Relaxed crystal structures

HfNiPdAl (P4/nmm), relaxed in r2SCAN:
{"group": "P4/nmm", "origin": 2, "cell": {"a": 4.357, "c": 6.329}, "sites": [["Hf", "2c", 0.25, 0.25, 0.2284], ["Al", "2c", 0.25, 0.25, 0.7606], ["Ni", "2a", 0.75, 0.25, 0], ["Pd", "2b", 0.75, 0.25, 0.5]]}

HfNiPdZn (P4/nmm), relaxed in r2SCAN:
{"group": "P4/nmm", "origin": 2, "cell": {"a": 4.243, "c": 6.558}, "sites": [["Hf", "2c", 0.25, 0.25, 0.2295], ["Zn", "2c", 0.25, 0.25, 0.7719], ["Ni", "2a", 0.75, 0.25, 0], ["Pd", "2b", 0.75, 0.25, 0.5]]}

HfZrPd (P4/nmm), relaxed in r2SCAN:
{"group": "P4/nmm", "origin": 2, "cell": {"a": 3.301, "c": 10.806}, "sites": [["Hf", "2c", 0.25, 0.25, 0.0909], ["Pd", "2c", 0.25, 0.25, 0.7549], ["Zr", "2c", 0.25, 0.25, 0.4055]]}

HfRhAu (P4/nmm), relaxed in r2SCAN:
{"group": "P4/nmm", "origin": 2, "cell": {"a": 3.443, "c": 8.775}, "sites": [["Rh", "2c", 0.25, 0.25, 0.0943], ["Hf", "2c", 0.25, 0.25, 0.7729], ["Au", "2c", 0.25, 0.25, 0.4134]]}

Hf2AgCd (P4/nmm), relaxed in r2SCAN:
{"group": "P4/nmm", "origin": 2, "cell": {"a": 3.173, "c": 16.243}, "sites": [["Hf", "2c", 0.25, 0.25, 0.0635], ["Ag", "2c", 0.25, 0.25, 0.8148], ["Cd", "2c", 0.25, 0.25, 0.2985], ["Hf", "2c", 0.25, 0.25, 0.5642]]}
